Relaxed crystal structures

Sm6MgGe2S14 (P3), relaxed in r2SCAN:
{"group": "P3", "cell": {"a": 10.08, "c": 5.767}, "sites": [["Sm", "3d", 0.129, 0.3569, 0], ["Sm", "3d", 0.3581, 0.2293, 0.5066], ["Mg", "1a", 0, 0, 0.277], ["Ge", "1b", "1/3", "2/3", 0.4155], ["Ge", "1c", "2/3", "1/3", 0.9244], ["S", "1b", "1/3", "2/3", 0.7932], ["S", "1c", "2/3", "1/3", 0.3014], ["S", "3d", 0.0897, 0.2488, 0.5182], ["S", "3d", 0.1026, 0.5831, 0.2614], ["S", "3d", 0.2486, 0.1566, 0.0393], ["S", "3d", 0.519, 0.1031, 0.7681]]}

Ag2ZnGeS4 (I-4), relaxed in HSEsol:
{"group": "I-4", "cell": {"a": 5.671, "c": 10.41}, "sites": [["Ag", "2a", 0, 0, 0], ["Ag", "2c", 0, 0.5, 0.25], ["Zn", "2b", 0, 0, 0.5], ["Ge", "2d", 0, 0.5, 0.75], ["S", "8g", 0.2121, 0.2603, 0.6278]]}

Ag2HgGeS4 (Pc), relaxed in r2SCAN:
{"group": "Pn", "cell": {"a": 8.037, "b": 6.925, "c": 6.663, "beta": 90.32}, "sites": [["Ag", "2a", 0.25, 0.3174, 0], ["Ag", "2a", -0.0026, 0.8499, -0.0248], ["Hg", "2a", 0.7349, 0.3119, -0.0081], ["Ge", "2a", 0.4945, 0.8178, -0.0192], ["S", "2a", 0.4967, 0.8159, 0.315], ["S", "2a", 0.489, 0.1185, 0.8588], ["S", "2a", 0.2639, 0.6679, 0.8735], ["S", "2a", 0.7259, 0.6709, 0.875]]}

Ag2ZnGeS4 (Pc), relaxed in r2SCAN:
{"group": "Pn", "cell": {"a": 8.001, "b": 6.651, "c": 6.481, "beta": 90.18}, "sites": [["Ag", "2a", 0.25, 0.3263, 0], ["Ag", "2a", 1.0021, 0.8431, 0.9905], ["Zn", "2a", 0.7457, 0.3158, 0.9888], ["Ge", "2a", 0.4994, 0.8186, 0.9873], ["S", "2a", 0.4859, 0.8051, 0.3314], ["S", "2a", 0.5104, 0.1386, 0.8822], ["S", "2a", 0.27, 0.6831, 0.8502], ["S", "2a", 0.7299, 0.6555, 0.8874]]}

La3AgGeS7 (P63), relaxed in r2SCAN:
{"group": "P6_3", "cell": {"a": 10.489, "c": 5.875}, "sites": [["Ag", "2a", 0, 0, 0], ["La", "6c", 0.1239, 0.3591, 0.0473], ["Ge", "2b", "1/3", "2/3", 0.6327], ["S", "2b", "1/3", "2/3", 0.2607], ["S", "6c", 0.0911, 0.2648, 0.5318], ["S", "6c", 0.1111, 0.5889, 0.7835]]}

CuGaGeS4 (I-4), relaxed in r2SCAN:
{"group": "I-4", "cell": {"a": 5.093, "c": 10.824}, "sites": [["Ga", "2a", 0, 0, 0], ["Cu", "2c", 0, 0.5, 0.25], ["Ge", "2b", 0, 0, 0.5], ["S", "8g", 0.2358, 0.2542, 0.6284]]}
